Relaxed structures: F-43m SiGe(110) on P4/nmm PbClF(001)

3 cells of SiGe(110) on 4 of PbClF(001), with [001] along [110]; the film is strained by +4.5% and −1.5% in the plane and −1.1% along its normal. The learned potential PET-MAD placed the film on the substrate, for up to three pairs of terminations. DFT then relaxed up to 6 Å on each side of the interface, with the rest of the substrate held and the rest of the film rigid, and the same atoms of each slab alone.

The interface (Cl24F24Ge36H6Pb24Si36), relaxed in r2SCAN+rVV10:
150
Lattice="4.0876 4.0876 0 -8.1752 8.1752 0 0 0 57.6" pbc="T T F"
Cl -2.038 4.093 6.606
Cl 2.05 4.093 6.606
Cl -6.126 8.18 6.606
Cl -2.038 8.18 6.606
Pb -0.006 2.035 7.691
Pb -4.094 6.123 7.691
Pb -0.006 6.123 7.691
Pb -4.094 10.211 7.691
F 0.001 0.006 9.188
F -2.042 2.047 9.184
F 2.046 2.047 9.184
F -4.086 4.093 9.188
F 0.001 4.093 9.188
F -6.129 6.135 9.184
F -2.042 6.135 9.184
F -4.086 8.181 9.188
Pb -2.044 4.089 10.669
Pb 2.044 4.089 10.669
Pb -6.131 8.177 10.669
Pb -2.044 8.177 10.669
Cl 0 2.044 11.737
Cl -4.088 6.131 11.737
Cl 0 6.131 11.737
Cl -4.088 10.219 11.737
Cl -2.044 4.088 13.877
Cl 2.044 4.088 13.877
Cl -6.131 8.175 13.877
Cl -2.044 8.175 13.877
Pb 0 2.044 14.923
Pb -4.088 6.131 14.923
Pb 0 6.131 14.923
Pb -4.088 10.219 14.923
F 0 0 16.404
F -2.044 2.044 16.404
F 2.044 2.044 16.404
F -4.088 4.088 16.404
F 0 4.088 16.404
F -6.131 6.131 16.404
F -2.044 6.131 16.404
F -4.088 8.175 16.404
Pb -2.044 4.088 17.886
Pb 2.044 4.088 17.886
Pb -6.131 8.175 17.886
Pb -2.044 8.175 17.886
Cl 0 2.044 18.931
Cl -4.088 6.131 18.931
Cl 0 6.131 18.931
Cl -4.088 10.219 18.931
Cl -2.044 4.088 21.072
Cl 2.044 4.088 21.072
Cl -6.131 8.175 21.072
Cl -2.044 8.175 21.072
Pb -0.003 6.128 22.01
Pb 0.047 1.981 22.08
Pb -4.151 6.18 22.079
Pb -4.069 10.239 22.406
F 1.926 2.155 23.636
F -0.054 4.092 23.64
F 3.928 4.237 23.601
F -2.04 6.079 23.64
F 1.988 6.157 23.639
F -3.976 8.059 23.634
F 0.023 8.12 23.639
F -1.896 10.059 23.599
Pb -2.063 4.07 24.872
Pb 2.031 4.029 25.07
Pb -2.103 8.163 25.068
Cl -3.959 10.349 25.655
Pb -6.054 8.249 25.838
Cl -0.044 6.09 26.49
Cl -0.453 2.129 26.641
Cl -4.006 5.68 26.641
Ge 2.34 2.954 28.29
Ge -3.181 8.475 28.29
Si -5.613 8.698 28.503
Ge -0.787 5.348 28.628
Si 0.013 3.062 28.664
Si -3.073 6.148 28.664
Ge -1.294 2.054 30.398
Si 3.182 3.786 30.374
Ge -4.082 4.841 30.398
Si 0.424 6.559 30.36
Ge -6.689 7.622 30.371
Si -2.35 9.317 30.373
Ge 2.144 2.804 32.309
Si -0.249 3.148 32.304
Ge -0.608 5.527 32.309
Si -2.988 5.886 32.304
Ge -3.331 8.279 32.309
Si -5.713 8.598 32.325
Ge -1.281 2.131 34.247
Si 3.147 3.832 34.247
Ge -4.006 4.856 34.247
Si 0.422 6.557 34.247
Ge -6.731 7.581 34.247
Si -2.303 9.282 34.247
Ge 2.126 2.812 36.18
Si -0.259 3.15 36.18
Ge -0.599 5.537 36.18
Si -2.984 5.875 36.18
Ge -3.324 8.262 36.18
Si -5.709 8.601 36.18
Ge -1.281 2.131 38.113
Si 3.147 3.832 38.113
Ge -4.006 4.856 38.113
Si 0.422 6.557 38.113
Ge -6.731 7.581 38.113
Si -2.303 9.282 38.113
Ge 2.126 2.812 40.046
Si -0.259 3.15 40.046
Ge -0.599 5.537 40.046
Si -2.984 5.875 40.046
Ge -3.324 8.262 40.046
Si -5.709 8.601 40.046
Ge -1.281 2.131 41.98
Si 3.147 3.832 41.979
Ge -4.006 4.856 41.98
Si 0.422 6.557 41.979
Ge -6.731 7.581 41.98
Si -2.303 9.282 41.979
Ge 2.126 2.812 43.913
Si -0.259 3.15 43.912
Ge -0.599 5.537 43.913
Si -2.984 5.875 43.912
Ge -3.324 8.262 43.913
Si -5.709 8.601 43.912
Ge -1.275 2.129 45.843
Si 3.15 3.83 45.845
Ge -4 4.854 45.843
Si 0.425 6.555 45.845
Ge -6.725 7.579 45.843
Si -2.3 9.28 45.845
Ge 2.13 2.806 47.774
Si -0.247 3.154 47.773
Ge -0.595 5.531 47.774
Si -2.972 5.879 47.773
Ge -3.32 8.256 47.774
Si -5.697 8.604 47.773
Ge -1.295 2.106 49.643
Ge -4.02 4.831 49.643
Ge -6.745 7.556 49.643
Si 3.173 3.848 49.66
Si 0.448 6.574 49.66
Si -2.277 9.299 49.66
H -0.712 2.695 50.939
H 2.598 3.278 50.915
H -3.437 5.42 50.939
H -0.127 6.003 50.915
H -6.162 8.145 50.939
H -2.852 8.728 50.915

The strained slab of F-43m SiGe(110) alone (Ge36H6Si36), relaxed in r2SCAN+rVV10:
78
Lattice="4.0876 4.0876 0 -8.1752 8.1752 0 0 0 35.84" pbc="T T F"
Ge 2.193 2.881 6.614
Ge -0.532 5.606 6.614
Ge -3.257 8.331 6.614
Si -0.003 3.409 7.357
Si -2.728 6.135 7.357
Si -5.453 8.86 7.357
Ge -1.353 2.058 8.724
Si 3.099 3.786 8.691
Ge -4.078 4.784 8.724
Si 0.374 6.511 8.691
Ge -6.803 7.509 8.724
Si -2.351 9.236 8.691
Si -0.269 3.146 10.648
Si -2.994 5.871 10.648
Si -5.719 8.596 10.648
Ge 2.115 2.805 10.653
Ge -0.609 5.53 10.653
Ge -3.334 8.255 10.653
Ge -1.298 2.12 12.591
Si 3.13 3.821 12.591
Ge -4.023 4.845 12.591
Si 0.405 6.546 12.591
Ge -6.748 7.57 12.591
Si -2.32 9.271 12.591
Ge 2.108 2.802 14.524
Si -0.276 3.14 14.524
Ge -0.617 5.527 14.524
Si -3.001 5.865 14.524
Ge -3.342 8.252 14.524
Si -5.726 8.59 14.524
Ge -1.298 2.12 16.457
Si 3.13 3.821 16.457
Ge -4.023 4.845 16.457
Si 0.405 6.546 16.457
Ge -6.748 7.57 16.457
Si -2.32 9.271 16.457
Ge 2.108 2.802 18.39
Si -0.276 3.14 18.39
Ge -0.617 5.527 18.39
Si -3.001 5.865 18.39
Ge -3.342 8.252 18.39
Si -5.726 8.59 18.39
Ge -1.298 2.12 20.323
Si 3.13 3.821 20.323
Ge -4.023 4.845 20.323
Si 0.405 6.546 20.323
Ge -6.748 7.57 20.323
Si -2.32 9.271 20.323
Ge 2.108 2.802 22.256
Si -0.276 3.14 22.256
Ge -0.617 5.527 22.256
Si -3.001 5.865 22.256
Ge -3.342 8.252 22.256
Si -5.726 8.59 22.256
Ge -1.292 2.119 24.187
Si 3.133 3.82 24.189
Ge -4.017 4.844 24.187
Si 0.408 6.545 24.189
Ge -6.742 7.569 24.187
Si -2.317 9.27 24.189
Ge 2.113 2.796 26.118
Si -0.264 3.143 26.116
Ge -0.612 5.521 26.118
Si -2.989 5.869 26.116
Ge -3.337 8.246 26.118
Si -5.714 8.594 26.116
Ge -1.312 2.095 27.986
Si 3.156 3.838 28.004
Ge -4.037 4.821 27.986
Si 0.431 6.563 28.004
Ge -6.762 7.546 27.986
Si -2.294 9.288 28.004
H -0.73 2.684 29.283
H 2.581 3.268 29.259
H -3.455 5.41 29.283
H -0.144 5.993 29.259
H -6.18 8.135 29.283
H -2.869 8.718 29.259
